Relaxed structures from a DFT study of the reaction Ge (adatom) + Si (top layer) → Ge (top layer) + Si (adatom) (incorporation of an adatom) on clean Si(001)-2×1, strained by −3.0% in its plane

They can include metastable forms and reference structures, such as a clean host or a free molecule. Learned potentials proposed many of the starting structures, and made any amorphous part.

A slab (GeH32Si112), relaxed in r2SCAN+rVV10 with the first 64 atoms held:
145
Lattice="14.9135 0 0 0 14.9135 0 0 0 25" pbc="T T F"
H 1.864 0.753 6
H 5.593 0.753 6
H 9.321 0.753 6
H 13.049 0.753 6
H 1.864 2.975 6
H 5.593 2.975 6
H 9.321 2.975 6
H 13.049 2.975 6
H 1.864 4.482 6
H 5.593 4.482 6
H 9.321 4.482 6
H 13.049 4.482 6
H 1.864 6.704 6
H 5.593 6.704 6
H 9.321 6.704 6
H 13.049 6.704 6
H 1.864 8.21 6
H 5.593 8.21 6
H 9.321 8.21 6
H 13.049 8.21 6
H 1.864 10.432 6
H 5.593 10.432 6
H 9.321 10.432 6
H 13.049 10.432 6
H 1.864 11.938 6
H 5.593 11.938 6
H 9.321 11.938 6
H 13.049 11.938 6
H 1.864 14.16 6
H 5.593 14.16 6
H 9.321 14.16 6
H 13.049 14.16 6
Si 1.864 1.864 6.993
Si 5.593 1.864 6.993
Si 9.321 1.864 6.993
Si 13.049 1.864 6.993
Si 1.864 5.593 6.993
Si 5.593 5.593 6.993
Si 9.321 5.593 6.993
Si 13.049 5.593 6.993
Si 1.864 9.321 6.993
Si 5.593 9.321 6.993
Si 9.321 9.321 6.993
Si 13.049 9.321 6.993
Si 1.864 13.049 6.993
Si 5.593 13.049 6.993
Si 9.321 13.049 6.993
Si 13.049 13.049 6.993
Si 0 1.864 8.38
Si 3.728 1.864 8.38
Si 7.457 1.864 8.38
Si 11.185 1.864 8.38
Si 0 5.593 8.38
Si 3.728 5.593 8.38
Si 7.457 5.593 8.38
Si 11.185 5.593 8.38
Si 0 9.321 8.38
Si 3.728 9.321 8.38
Si 7.457 9.321 8.38
Si 11.185 9.321 8.38
Si 0 13.049 8.38
Si 3.728 13.049 8.38
Si 7.457 13.049 8.38
Si 11.185 13.049 8.38
Si 7.464 11.195 9.747
Si 7.392 0 9.77
Si 11.205 0.001 9.761
Si 3.784 3.73 9.779
Si 7.425 3.735 9.781
Si 11.24 3.728 9.771
Si 14.908 3.73 9.777
Si 7.405 7.447 9.753
Si 3.737 7.459 9.768
Si 11.194 7.453 9.758
Si 14.849 7.456 9.768
Si 3.779 11.185 9.764
Si 11.241 11.186 9.767
Si 14.896 11.189 9.764
Si 3.747 14.908 9.772
Si 14.867 14.907 9.782
Si 9.3 0.004 11.058
Si 1.896 3.744 11.101
Si 9.339 3.741 11.075
Si 1.83 7.433 11.076
Si 9.295 7.454 11.061
Si 1.882 11.164 11.076
Si 9.346 11.178 11.077
Si 1.856 14.89 11.1
Si 13.019 0.004 11.239
Si 13.078 3.718 11.238
Si 5.579 7.428 11.208
Si 13.006 7.436 11.226
Si 5.641 11.228 11.185
Si 13.074 11.185 11.232
Si 5.561 0.015 11.253
Si 5.603 3.759 11.272
Si 1.875 1.856 12.442
Si 9.319 1.866 12.423
Si 9.313 5.608 12.447
Si 1.778 9.303 12.437
Si 9.287 9.307 12.436
Si 9.328 13.055 12.424
Si 1.893 5.606 12.485
Si 5.661 9.342 12.528
Si 1.901 13.001 12.475
Si 12.999 9.308 12.631
Si 5.592 1.88 12.685
Si 13.055 1.859 12.679
Si 5.551 5.624 12.727
Si 13.052 5.576 12.663
Si 5.619 13.052 12.67
Si 13.033 13.051 12.66
Si 3.702 9.346 13.741
Si 0.096 1.744 13.981
Si 7.547 1.754 13.977
Si 3.649 2.016 14.001
Si 11.097 1.973 13.971
Si 11.112 5.471 13.977
Si 0.076 5.703 13.975
Si 7.526 5.725 13.987
Si 14.9 9.111 13.968
Si 7.494 9.214 13.977
Si 11.077 9.413 13.957
Si 3.704 12.947 14.029
Si 11.096 12.922 13.982
Si 0.066 13.163 13.966
Si 7.558 13.188 13.978
Si 3.605 5.644 14.084
Si 0.989 3.733 14.734
Si 8.441 3.745 14.708
Si 10.205 7.437 14.739
Si 0.793 11.118 14.677
Si 8.426 11.185 14.695
Si 10.193 14.907 14.722
Si 2.761 0.025 14.756
Si 2.817 7.593 15.201
Si 3.056 11.057 15.297
Si 7.99 0.013 15.522
Si 10.644 3.722 15.499
Si 3.184 3.78 15.508
Si 0.442 7.431 15.54
Si 10.629 11.16 15.495
Si 0.548 14.9 15.504
Ge 7.93 7.476 15.64
Si 4.31 9.183 16.052

A slab (GeH32Si112), relaxed in r2SCAN+rVV10 with the first 64 atoms held:
145
Lattice="14.9135 0 0 0 14.9135 0 0 0 25" pbc="T T F"
H 1.864 0.753 6
H 5.593 0.753 6
H 9.321 0.753 6
H 13.049 0.753 6
H 1.864 2.975 6
H 5.593 2.975 6
H 9.321 2.975 6
H 13.049 2.975 6
H 1.864 4.482 6
H 5.593 4.482 6
H 9.321 4.482 6
H 13.049 4.482 6
H 1.864 6.704 6
H 5.593 6.704 6
H 9.321 6.704 6
H 13.049 6.704 6
H 1.864 8.21 6
H 5.593 8.21 6
H 9.321 8.21 6
H 13.049 8.21 6
H 1.864 10.432 6
H 5.593 10.432 6
H 9.321 10.432 6
H 13.049 10.432 6
H 1.864 11.938 6
H 5.593 11.938 6
H 9.321 11.938 6
H 13.049 11.938 6
H 1.864 14.16 6
H 5.593 14.16 6
H 9.321 14.16 6
H 13.049 14.16 6
Si 1.864 1.864 6.993
Si 5.593 1.864 6.993
Si 9.321 1.864 6.993
Si 13.049 1.864 6.993
Si 1.864 5.593 6.993
Si 5.593 5.593 6.993
Si 9.321 5.593 6.993
Si 13.049 5.593 6.993
Si 1.864 9.321 6.993
Si 5.593 9.321 6.993
Si 9.321 9.321 6.993
Si 13.049 9.321 6.993
Si 1.864 13.049 6.993
Si 5.593 13.049 6.993
Si 9.321 13.049 6.993
Si 13.049 13.049 6.993
Si 0 1.864 8.38
Si 3.728 1.864 8.38
Si 7.457 1.864 8.38
Si 11.185 1.864 8.38
Si 0 5.593 8.38
Si 3.728 5.593 8.38
Si 7.457 5.593 8.38
Si 11.185 5.593 8.38
Si 0 9.321 8.38
Si 3.728 9.321 8.38
Si 7.457 9.321 8.38
Si 11.185 9.321 8.38
Si 0 13.049 8.38
Si 3.728 13.049 8.38
Si 7.457 13.049 8.38
Si 11.185 13.049 8.38
Si 0.004 11.175 9.743
Si 3.732 0.003 9.76
Si 7.387 0.001 9.77
Si 14.86 0.01 9.753
Si 3.789 3.729 9.767
Si 7.456 3.728 9.783
Si 11.237 3.727 9.783
Si 14.881 3.723 9.778
Si 3.752 7.455 9.759
Si 7.412 7.463 9.781
Si 11.21 7.46 9.769
Si 14.855 7.457 9.77
Si 3.786 11.185 9.763
Si 7.439 11.182 9.766
Si 11.233 11.185 9.767
Si 11.188 14.91 9.77
Si 1.832 0.001 11.067
Si 9.28 0.018 11.08
Si 1.884 3.722 11.061
Si 9.354 3.719 11.119
Si 1.849 7.452 11.058
Si 9.319 7.474 11.092
Si 1.889 11.187 11.065
Si 9.336 11.2 11.084
Si 5.543 0.022 11.23
Si 13.033 0.03 11.208
Si 5.621 3.735 11.24
Si 13.023 7.443 11.249
Si 5.565 7.454 11.239
Si 13.099 11.147 11.185
Si 5.615 11.191 11.232
Si 13.062 3.696 11.272
Si 1.855 1.863 12.435
Si 1.87 5.589 12.42
Si 1.877 9.316 12.417
Si 1.829 13.049 12.429
Si 9.225 13.061 12.448
Si 9.345 1.846 12.489
Si 9.33 5.615 12.462
Si 9.358 9.351 12.471
Si 13.117 13.033 12.532
Si 5.536 13.066 12.638
Si 13.006 1.83 12.731
Si 5.587 1.879 12.671
Si 5.601 5.596 12.676
Si 13.056 5.576 12.678
Si 5.578 9.324 12.654
Si 13.081 9.321 12.663
Si 11.155 13.027 13.743
Si 0.074 1.731 13.984
Si 7.527 1.758 13.98
Si 3.639 1.991 13.979
Si 3.645 5.48 13.971
Si 11.124 5.451 14.007
Si 0.098 5.698 13.97
Si 7.544 5.725 13.993
Si 0.108 9.189 13.968
Si 7.525 9.219 13.953
Si 11.166 9.414 14.018
Si 3.642 9.451 13.978
Si 3.609 12.948 13.962
Si 0.041 13.159 13.98
Si 7.43 13.274 13.986
Si 11.058 1.806 14.085
Si 2.716 0.016 14.715
Si 0.989 3.711 14.721
Si 8.436 3.733 14.723
Si 2.742 7.462 14.714
Si 0.974 11.188 14.709
Si 8.251 11.264 14.657
Si 10.241 7.431 14.78
Si 10.272 14.774 15.21
Si 10.511 11.306 15.287
Si 3.193 3.737 15.511
Si 10.632 3.678 15.493
Si 0.539 7.446 15.511
Si 3.18 11.204 15.506
Si 0.509 14.899 15.516
Si 7.897 0.038 15.552
Ge 7.962 7.49 15.638
Si 11.767 13.179 16.051

A slab (GeH32Si112), relaxed in r2SCAN+rVV10 with the first 64 atoms held:
145
Lattice="14.9135 0 0 0 14.9135 0 0 0 25" pbc="T T F"
H 1.864 0.753 6
H 5.593 0.753 6
H 9.321 0.753 6
H 13.049 0.753 6
H 1.864 2.975 6
H 5.593 2.975 6
H 9.321 2.975 6
H 13.049 2.975 6
H 1.864 4.482 6
H 5.593 4.482 6
H 9.321 4.482 6
H 13.049 4.482 6
H 1.864 6.704 6
H 5.593 6.704 6
H 9.321 6.704 6
H 13.049 6.704 6
H 1.864 8.21 6
H 5.593 8.21 6
H 9.321 8.21 6
H 13.049 8.21 6
H 1.864 10.432 6
H 5.593 10.432 6
H 9.321 10.432 6
H 13.049 10.432 6
H 1.864 11.938 6
H 5.593 11.938 6
H 9.321 11.938 6
H 13.049 11.938 6
H 1.864 14.16 6
H 5.593 14.16 6
H 9.321 14.16 6
H 13.049 14.16 6
Si 1.864 1.864 6.993
Si 5.593 1.864 6.993
Si 9.321 1.864 6.993
Si 13.049 1.864 6.993
Si 1.864 5.593 6.993
Si 5.593 5.593 6.993
Si 9.321 5.593 6.993
Si 13.049 5.593 6.993
Si 1.864 9.321 6.993
Si 5.593 9.321 6.993
Si 9.321 9.321 6.993
Si 13.049 9.321 6.993
Si 1.864 13.049 6.993
Si 5.593 13.049 6.993
Si 9.321 13.049 6.993
Si 13.049 13.049 6.993
Si 0 1.864 8.38
Si 3.728 1.864 8.38
Si 7.457 1.864 8.38
Si 11.185 1.864 8.38
Si 0 5.593 8.38
Si 3.728 5.593 8.38
Si 7.457 5.593 8.38
Si 11.185 5.593 8.38
Si 0 9.321 8.38
Si 3.728 9.321 8.38
Si 7.457 9.321 8.38
Si 11.185 9.321 8.38
Si 0 13.049 8.38
Si 3.728 13.049 8.38
Si 7.457 13.049 8.38
Si 11.185 13.049 8.38
Si 11.184 7.446 9.742
Si 7.395 0.001 9.768
Si 3.772 3.734 9.781
Si 7.438 3.728 9.763
Si 11.243 3.729 9.774
Si 14.895 3.734 9.772
Si 3.748 7.454 9.765
Si 7.398 7.455 9.764
Si 14.866 7.457 9.764
Si 3.796 11.187 9.768
Si 7.454 11.187 9.763
Si 11.233 11.194 9.756
Si 14.907 11.185 9.767
Si 3.733 14.911 9.778
Si 11.218 14.908 9.778
Si 14.858 14.912 9.779
Si 9.338 3.729 11.071
Si 1.872 3.753 11.102
Si 1.849 7.478 11.076
Si 9.299 7.457 11.062
Si 1.9 11.212 11.076
Si 9.351 11.18 11.079
Si 1.832 14.898 11.103
Si 9.3 14.909 11.062
Si 5.563 0.005 11.242
Si 5.62 3.72 11.237
Si 13.003 7.418 11.185
Si 5.569 7.457 11.236
Si 5.639 11.206 11.228
Si 13.064 11.22 11.205
Si 13.079 3.713 11.25
Si 13.037 14.884 11.274
Si 1.85 1.873 12.443
Si 9.314 1.859 12.426
Si 9.306 5.6 12.429
Si 1.955 9.342 12.434
Si 9.352 9.306 12.44
Si 9.326 13.05 12.438
Si 1.829 5.643 12.478
Si 12.985 9.308 12.526
Si 1.838 13.037 12.489
Si 5.648 9.336 12.635
Si 13.049 1.85 12.685
Si 5.586 1.866 12.679
Si 5.608 5.584 12.656
Si 13.026 5.59 12.662
Si 13.093 13.019 12.73
Si 5.595 13.061 12.673
Si 0.032 9.303 13.738
Si 0.077 1.713 14.003
Si 7.538 1.742 13.98
Si 3.629 1.978 13.98
Si 11.089 1.972 13.975
Si 3.666 5.47 13.97
Si 11.088 5.473 13.967
Si 0.023 5.693 14.027
Si 7.538 5.713 13.984
Si 7.568 9.218 13.966
Si 11.154 9.429 13.979
Si 3.743 9.525 13.966
Si 3.655 12.931 13.982
Si 11.111 12.925 13.982
Si 7.542 13.176 13.985
Si 0.125 13.001 14.088
Si 8.441 3.727 14.707
Si 2.94 7.516 14.674
Si 10.239 7.465 14.732
Si 8.465 11.199 14.704
Si 2.742 14.901 14.738
Si 10.196 14.901 14.729
Si 0.965 3.703 14.756
Si 0.914 11.051 15.202
Si 0.674 7.585 15.287
Si 7.991 0.003 15.521
Si 3.178 3.734 15.504
Si 10.642 3.726 15.504
Si 3.288 11.202 15.547
Si 10.672 11.173 15.504
Si 0.545 14.864 15.512
Ge 7.972 7.473 15.633
Si 14.335 9.456 16.051

A slab (GeH32Si112), relaxed in r2SCAN+rVV10 with the first 64 atoms held:
145
Lattice="14.9135 0 0 0 14.9135 0 0 0 25" pbc="T T F"
H 1.864 0.753 6
H 5.593 0.753 6
H 9.321 0.753 6
H 13.049 0.753 6
H 1.864 2.975 6
H 5.593 2.975 6
H 9.321 2.975 6
H 13.049 2.975 6
H 1.864 4.482 6
H 5.593 4.482 6
H 9.321 4.482 6
H 13.049 4.482 6
H 1.864 6.704 6
H 5.593 6.704 6
H 9.321 6.704 6
H 13.049 6.704 6
H 1.864 8.21 6
H 5.593 8.21 6
H 9.321 8.21 6
H 13.049 8.21 6
H 1.864 10.432 6
H 5.593 10.432 6
H 9.321 10.432 6
H 13.049 10.432 6
H 1.864 11.938 6
H 5.593 11.938 6
H 9.321 11.938 6
H 13.049 11.938 6
H 1.864 14.16 6
H 5.593 14.16 6
H 9.321 14.16 6
H 13.049 14.16 6
Si 1.864 1.864 6.993
Si 5.593 1.864 6.993
Si 9.321 1.864 6.993
Si 13.049 1.864 6.993
Si 1.864 5.593 6.993
Si 5.593 5.593 6.993
Si 9.321 5.593 6.993
Si 13.049 5.593 6.993
Si 1.864 9.321 6.993
Si 5.593 9.321 6.993
Si 9.321 9.321 6.993
Si 13.049 9.321 6.993
Si 1.864 13.049 6.993
Si 5.593 13.049 6.993
Si 9.321 13.049 6.993
Si 13.049 13.049 6.993
Si 0 1.864 8.38
Si 3.728 1.864 8.38
Si 7.457 1.864 8.38
Si 11.185 1.864 8.38
Si 0 5.593 8.38
Si 3.728 5.593 8.38
Si 7.457 5.593 8.38
Si 11.185 5.593 8.38
Si 0 9.321 8.38
Si 3.728 9.321 8.38
Si 7.457 9.321 8.38
Si 11.185 9.321 8.38
Si 0 13.049 8.38
Si 3.728 13.049 8.38
Si 7.457 13.049 8.38
Si 11.185 13.049 8.38
Si 3.723 14.903 9.745
Si 7.405 0.001 9.765
Si 14.853 -0.001 9.764
Si 3.779 3.738 9.752
Si 7.452 3.728 9.771
Si 11.248 3.73 9.773
Si 14.908 3.731 9.759
Si 3.765 7.451 9.778
Si 7.402 7.455 9.778
Si 11.195 7.454 9.776
Si 14.858 7.458 9.767
Si 3.789 11.186 9.77
Si 7.44 11.19 9.776
Si 11.226 11.191 9.785
Si 14.893 11.184 9.76
Si 11.201 14.91 9.766
Si 1.838 0.002 11.066
Si 9.301 0.019 11.078
Si 1.894 3.73 11.065
Si 9.356 3.757 11.089
Si 9.294 7.438 11.096
Si 1.849 7.454 11.062
Si 1.882 11.182 11.059
Si 9.328 11.204 11.114
Si 13.024 0 11.236
Si 13.096 3.745 11.228
Si 5.605 3.76 11.206
Si 13.025 7.462 11.237
Si 5.621 11.174 11.25
Si 13.078 11.181 11.236
Si 5.542 14.876 11.189
Si 5.583 7.428 11.274
Si 1.893 1.866 12.429
Si 9.406 1.88 12.44
Si 1.874 5.593 12.432
Si 1.864 9.319 12.423
Si 9.308 9.314 12.447
Si 1.851 13.045 12.42
Si 5.52 1.851 12.532
Si 9.292 5.59 12.499
Si 9.279 13.098 12.486
Si 13.103 1.876 12.638
Si 5.638 5.559 12.728
Si 13.058 5.603 12.664
Si 5.593 9.311 12.68
Si 13.049 9.324 12.672
Si 5.563 13.05 12.67
Si 13.064 13.045 12.66
Si 7.481 1.844 13.742
Si 0.114 1.757 13.965
Si 3.682 1.978 13.98
Si 11.197 2.067 13.969
Si 3.655 5.463 13.98
Si 11.123 5.485 13.978
Si 0.091 5.712 13.974
Si 0.087 9.203 13.973
Si 7.531 9.176 13.997
Si 3.637 9.432 13.973
Si 11.098 9.425 13.975
Si 3.62 12.921 13.97
Si 11.121 12.931 13.972
Si 0.088 13.171 13.982
Si 7.471 13.16 14.04
Si 7.575 5.546 14.094
Si 2.754 0.005 14.712
Si 10.395 0.06 14.687
Si 1.01 3.737 14.715
Si 2.744 7.444 14.721
Si 0.988 11.184 14.722
Si 8.417 11.166 14.742
Si 10.217 7.445 14.756
Si 8.368 3.596 15.192
Si 8.129 0.134 15.297
Si 0.548 0.013 15.508
Si 3.218 3.718 15.516
Si 10.743 3.751 15.538
Si 0.539 7.457 15.508
Si 3.192 11.177 15.515
Si 10.629 11.185 15.491
Ge 7.959 7.417 15.645
Si 6.879 2.005 16.054

A slab (GeH32Si112), relaxed in r2SCAN+rVV10 with the first 64 atoms held:
145
Lattice="14.9135 0 0 0 14.9135 0 0 0 25" pbc="T T F"
H 1.864 0.753 6
H 5.593 0.753 6
H 9.321 0.753 6
H 13.049 0.753 6
H 1.864 2.975 6
H 5.593 2.975 6
H 9.321 2.975 6
H 13.049 2.975 6
H 1.864 4.482 6
H 5.593 4.482 6
H 9.321 4.482 6
H 13.049 4.482 6
H 1.864 6.704 6
H 5.593 6.704 6
H 9.321 6.704 6
H 13.049 6.704 6
H 1.864 8.21 6
H 5.593 8.21 6
H 9.321 8.21 6
H 13.049 8.21 6
H 1.864 10.432 6
H 5.593 10.432 6
H 9.321 10.432 6
H 13.049 10.432 6
H 1.864 11.938 6
H 5.593 11.938 6
H 9.321 11.938 6
H 13.049 11.938 6
H 1.864 14.16 6
H 5.593 14.16 6
H 9.321 14.16 6
H 13.049 14.16 6
Si 1.864 1.864 6.993
Si 5.593 1.864 6.993
Si 9.321 1.864 6.993
Si 13.049 1.864 6.993
Si 1.864 5.593 6.993
Si 5.593 5.593 6.993
Si 9.321 5.593 6.993
Si 13.049 5.593 6.993
Si 1.864 9.321 6.993
Si 5.593 9.321 6.993
Si 9.321 9.321 6.993
Si 13.049 9.321 6.993
Si 1.864 13.049 6.993
Si 5.593 13.049 6.993
Si 9.321 13.049 6.993
Si 13.049 13.049 6.993
Si 0 1.864 8.38
Si 3.728 1.864 8.38
Si 7.457 1.864 8.38
Si 11.185 1.864 8.38
Si 0 5.593 8.38
Si 3.728 5.593 8.38
Si 7.457 5.593 8.38
Si 11.185 5.593 8.38
Si 0 9.321 8.38
Si 3.728 9.321 8.38
Si 7.457 9.321 8.38
Si 11.185 9.321 8.38
Si 0 13.049 8.38
Si 3.728 13.049 8.38
Si 7.457 13.049 8.38
Si 11.185 13.049 8.38
Si 14.883 11.197 9.746
Si 3.778 0.003 9.759
Si 14.882 -0.001 9.772
Si 3.754 3.727 9.77
Si 7.412 3.734 9.787
Si 11.196 3.728 9.777
Si 14.845 3.732 9.775
Si 14.902 7.448 9.753
Si 3.775 7.453 9.762
Si 7.424 7.455 9.77
Si 11.222 7.461 9.773
Si 3.752 11.185 9.76
Si 7.413 11.186 9.769
Si 11.206 11.183 9.76
Si 7.449 14.907 9.773
Si 11.242 14.909 9.776
Si 1.881 0.004 11.06
Si 1.841 3.728 11.06
Si 9.309 3.745 11.112
Si 9.321 7.431 11.087
Si 1.88 7.456 11.068
Si 1.853 11.184 11.064
Si 9.31 11.155 11.08
Si 9.349 14.884 11.097
Si 5.61 0.016 11.223
Si 5.595 7.431 11.235
Si 13.08 7.432 11.206
Si 5.572 11.177 11.228
Si 13.056 11.234 11.187
Si 13.067 0.006 11.265
Si 5.57 3.734 11.256
Si 13.009 3.747 11.26
Si 9.327 1.848 12.446
Si 1.862 1.865 12.425
Si 1.857 5.588 12.428
Si 1.835 9.323 12.43
Si 1.876 13.052 12.419
Si 9.293 5.606 12.501
Si 9.226 9.298 12.461
Si 13.122 9.343 12.526
Si 9.422 12.996 12.465
Si 5.541 9.309 12.638
Si 5.551 13.059 12.625
Si 5.594 1.859 12.678
Si 13.046 1.88 12.687
Si 5.608 5.586 12.7
Si 13.022 5.617 12.702
Si 13.06 13.048 12.693
Si 11.165 9.345 13.744
Si 7.512 13.05 13.895
Si 3.638 1.757 13.974
Si 11.095 1.796 13.996
Si 0.088 1.989 13.983
Si 7.542 1.958 13.997
Si 0.076 5.475 13.972
Si 7.547 5.597 14.025
Si 3.637 5.72 13.974
Si 7.425 9.101 13.998
Si 3.615 9.199 13.966
Si 0.045 9.443 13.977
Si 0.107 12.933 13.969
Si 3.64 13.179 13.981
Si 11.092 5.763 14.066
Si 11.144 13.069 14.067
Si 0.997 0.006 14.721
Si 8.55 0.022 14.732
Si 2.735 3.742 14.721
Si 0.957 7.465 14.714
Si 8.344 11.069 14.67
Si 2.733 11.189 14.706
Si 10.144 3.768 14.773
Si 10.247 7.634 15.248
Si 10.606 11.093 15.281
Si 3.2 0.013 15.516
Si 10.732 -0.001 15.509
Si 0.531 3.736 15.517
Si 7.935 3.75 15.463
Si 3.164 7.464 15.51
Si 0.527 11.186 15.505
Ge 7.815 7.39 15.64
Si 11.807 9.183 16.042

A slab (GeH32Si112), relaxed in r2SCAN+rVV10 with the first 64 atoms held:
145
Lattice="14.9135 0 0 0 14.9135 0 0 0 25" pbc="T T F"
H 1.864 0.753 6
H 5.593 0.753 6
H 9.321 0.753 6
H 13.049 0.753 6
H 1.864 2.975 6
H 5.593 2.975 6
H 9.321 2.975 6
H 13.049 2.975 6
H 1.864 4.482 6
H 5.593 4.482 6
H 9.321 4.482 6
H 13.049 4.482 6
H 1.864 6.704 6
H 5.593 6.704 6
H 9.321 6.704 6
H 13.049 6.704 6
H 1.864 8.21 6
H 5.593 8.21 6
H 9.321 8.21 6
H 13.049 8.21 6
H 1.864 10.432 6
H 5.593 10.432 6
H 9.321 10.432 6
H 13.049 10.432 6
H 1.864 11.938 6
H 5.593 11.938 6
H 9.321 11.938 6
H 13.049 11.938 6
H 1.864 14.16 6
H 5.593 14.16 6
H 9.321 14.16 6
H 13.049 14.16 6
Si 1.864 1.864 6.993
Si 5.593 1.864 6.993
Si 9.321 1.864 6.993
Si 13.049 1.864 6.993
Si 1.864 5.593 6.993
Si 5.593 5.593 6.993
Si 9.321 5.593 6.993
Si 13.049 5.593 6.993
Si 1.864 9.321 6.993
Si 5.593 9.321 6.993
Si 9.321 9.321 6.993
Si 13.049 9.321 6.993
Si 1.864 13.049 6.993
Si 5.593 13.049 6.993
Si 9.321 13.049 6.993
Si 13.049 13.049 6.993
Si 0 1.864 8.38
Si 3.728 1.864 8.38
Si 7.457 1.864 8.38
Si 11.185 1.864 8.38
Si 0 5.593 8.38
Si 3.728 5.593 8.38
Si 7.457 5.593 8.38
Si 11.185 5.593 8.38
Si 0 9.321 8.38
Si 3.728 9.321 8.38
Si 7.457 9.321 8.38
Si 11.185 9.321 8.38
Si 0 13.049 8.38
Si 3.728 13.049 8.38
Si 7.457 13.049 8.38
Si 11.185 13.049 8.38
Si 11.183 11.196 9.745
Si 7.435 0.001 9.76
Si 11.248 0 9.77
Si 3.733 3.73 9.776
Si 7.399 3.728 9.77
Si 11.219 3.733 9.778
Si 14.859 3.731 9.779
Si 11.234 7.447 9.755
Si 3.797 7.455 9.771
Si 7.451 7.453 9.761
Si 14.906 7.458 9.768
Si 3.746 11.189 9.764
Si 7.4 11.186 9.766
Si 14.865 11.186 9.765
Si 3.772 14.907 9.781
Si 14.894 14.908 9.773
Si 9.339 0.004 11.056
Si 1.833 3.745 11.102
Si 9.304 3.731 11.066
Si 1.899 7.431 11.075
Si 9.348 7.453 11.071
Si 1.848 11.164 11.078
Si 9.299 11.181 11.069
Si 1.872 14.889 11.102
Si 5.62 0.007 11.237
Si 5.563 3.722 11.239
Si 5.642 7.439 11.234
Si 13.063 7.426 11.209
Si 5.567 11.187 11.233
Si 13.003 11.226 11.187
Si 13.079 0.015 11.252
Si 13.039 3.757 11.272
Si 1.85 1.856 12.442
Si 9.318 1.863 12.424
Si 9.334 5.591 12.44
Si 1.954 9.3 12.436
Si 9.358 9.319 12.435
Si 9.312 13.054 12.417
Si 1.839 5.605 12.49
Si 12.982 9.339 12.531
Si 1.829 13 12.479
Si 5.646 9.314 12.637
Si 5.584 1.862 12.677
Si 13.049 1.879 12.685
Si 5.592 5.577 12.672
Si 13.094 5.621 12.728
Si 5.606 13.056 12.659
Si 13.021 13.052 12.669
Si 0.031 9.335 13.74
Si 3.629 1.753 13.979
Si 11.09 1.759 13.975
Si 0.077 2.012 14.002
Si 7.539 1.974 13.971
Si 7.544 5.437 13.967
Si 3.655 5.713 13.984
Si 11.119 5.726 13.989
Si 3.742 9.12 13.968
Si 11.15 9.215 13.984
Si 7.574 9.462 13.955
Si 0.021 12.945 14.029
Si 7.547 12.934 13.975
Si 3.664 13.174 13.973
Si 11.079 13.184 13.97
Si 0.126 5.637 14.086
Si 8.449 0.001 14.718
Si 2.74 3.743 14.736
Si 10.198 3.747 14.721
Si 2.937 11.128 14.678
Si 10.213 11.186 14.71
Si 0.964 0.021 14.758
Ge 8.44 7.447 14.8
Si 0.911 7.588 15.204
Si 0.672 11.053 15.289
Si 10.65 0.012 15.518
Si 7.994 3.711 15.508
Si 0.544 3.775 15.512
Si 3.288 7.443 15.549
Si 10.739 7.474 15.537
Si 8.006 11.188 15.505
Si 3.178 14.911 15.505
Si 14.332 9.181 16.052
